Relaxed structures: Ru(0001) on HfO2(110) (polar orthorhombic hafnia structure)

The metal film is strained to fit the substrate, and the learned potential PET-MAD placed it. DFT then relaxed the substrate's upper half and the film's two nearest planes, with the rest of the film rigid.

The substrate's slab alone (24 Hf and 48 O atoms), relaxed in r2SCAN+rVV10:
72
Lattice="-7.2482 0 0 0 -10.0897 0 0 0 28.8364" pbc="T T F"
O -2.454 -8.888 5.5
O -6.848 -6.695 5.515
O -2.454 -3.844 5.5
O -6.848 -1.65 5.515
O -2.361 -6.276 5.671
O -2.361 -1.231 5.671
Hf -4.039 -10.083 5.947
Hf -4.039 -5.038 5.947
O -5.944 -9.263 6.04
Hf -0.706 -5.118 5.973
O -5.944 -4.218 6.04
Hf -0.706 -0.073 5.973
O -4.441 -6.856 6.796
O -4.441 -1.812 6.796
Hf -2.484 -7.581 7.228
Hf -6.286 -7.548 7.247
Hf -6.286 -2.503 7.247
Hf -2.484 -2.536 7.228
O -0.796 -8.823 7.597
O -0.796 -3.778 7.597
O -3.631 -9.372 7.706
O -0.757 -6.28 7.702
O -3.631 -4.327 7.706
O -0.757 -1.235 7.702
O -5.897 -8.835 9.059
O -3.083 -6.873 9.101
O -5.897 -3.79 9.059
O -3.083 -1.828 9.101
O -5.811 -6.303 9.154
O -5.811 -1.258 9.154
Hf -0.362 -10.074 9.394
Hf -0.362 -5.029 9.394
Hf -4.152 -5.066 9.566
Hf -4.152 -0.022 9.566
O -2.184 -9.397 9.977
O -2.184 -4.352 9.977
O -0.677 -6.874 10.413
O -0.677 -1.83 10.413
Hf -5.964 -7.589 10.815
Hf -5.964 -2.544 10.815
Hf -2.507 -7.55 10.987
Hf -2.507 -2.505 10.987
O -4.307 -8.825 11.227
O -4.307 -3.78 11.227
O -7.035 -9.395 11.28
O -4.221 -6.312 11.321
O -7.035 -4.35 11.28
O -4.221 -1.267 11.321
O -2.113 -8.8 12.679
O -6.484 -6.848 12.676
O -2.113 -3.755 12.679
O -6.484 -1.803 12.676
O -2.074 -6.298 12.784
O -2.074 -1.254 12.784
Hf -3.831 -10.068 13.134
Hf -3.831 -5.023 13.134
Hf -0.384 -5.057 13.153
Hf -0.384 -0.012 13.153
O -5.676 -9.377 13.584
O -5.676 -4.332 13.584
O -4.173 -6.738 14.342
O -4.173 -1.693 14.342
Hf -6.078 -7.559 14.434
Hf -2.164 -7.639 14.407
Hf -2.164 -2.594 14.407
Hf -6.078 -2.514 14.434
O -0.508 -8.797 14.709
O -0.508 -3.752 14.709
O -3.27 -9.215 14.865
O -0.415 -6.364 14.882
O -3.27 -4.17 14.865
O -0.415 -1.319 14.882

The strained film alone (44 Ru atoms), relaxed in r2SCAN+rVV10:
44
Lattice="-7.2482 0 0 0 -10.0897 0 0 0 28.8364" pbc="T T F"
Ru -3.981 -9.592 17.277
Ru -1.345 -8.675 17.277
Ru -5.957 -7.757 17.277
Ru -3.322 -6.84 17.277
Ru -0.686 -5.923 17.277
Ru -5.298 -5.005 17.277
Ru -2.663 -4.088 17.277
Ru -0.027 -3.171 17.277
Ru -4.64 -2.254 17.277
Ru -2.004 -1.337 17.277
Ru -6.616 -0.419 17.277
Ru -2.418 -9.88 19.286
Ru -7.031 -8.963 19.286
Ru -4.395 -8.046 19.286
Ru -1.759 -7.129 19.286
Ru -6.372 -6.211 19.286
Ru -3.736 -5.294 19.286
Ru -1.1 -4.377 19.286
Ru -5.713 -3.46 19.286
Ru -3.077 -2.542 19.286
Ru -0.441 -1.625 19.286
Ru -5.054 -0.708 19.286
Ru -3.982 -9.588 21.375
Ru -1.347 -8.67 21.375
Ru -5.959 -7.753 21.375
Ru -3.323 -6.836 21.375
Ru -0.688 -5.918 21.375
Ru -5.3 -5.001 21.375
Ru -2.664 -4.084 21.375
Ru -0.029 -3.167 21.375
Ru -4.641 -2.249 21.375
Ru -2.005 -1.332 21.375
Ru -6.618 -0.415 21.375
Ru -2.445 -9.893 23.503
Ru -7.057 -8.976 23.503
Ru -4.422 -8.059 23.503
Ru -1.786 -7.142 23.503
Ru -6.398 -6.224 23.503
Ru -3.763 -5.307 23.503
Ru -1.127 -4.39 23.503
Ru -5.739 -3.472 23.503
Ru -3.104 -2.555 23.503
Ru -0.468 -1.638 23.503
Ru -5.08 -0.721 23.503
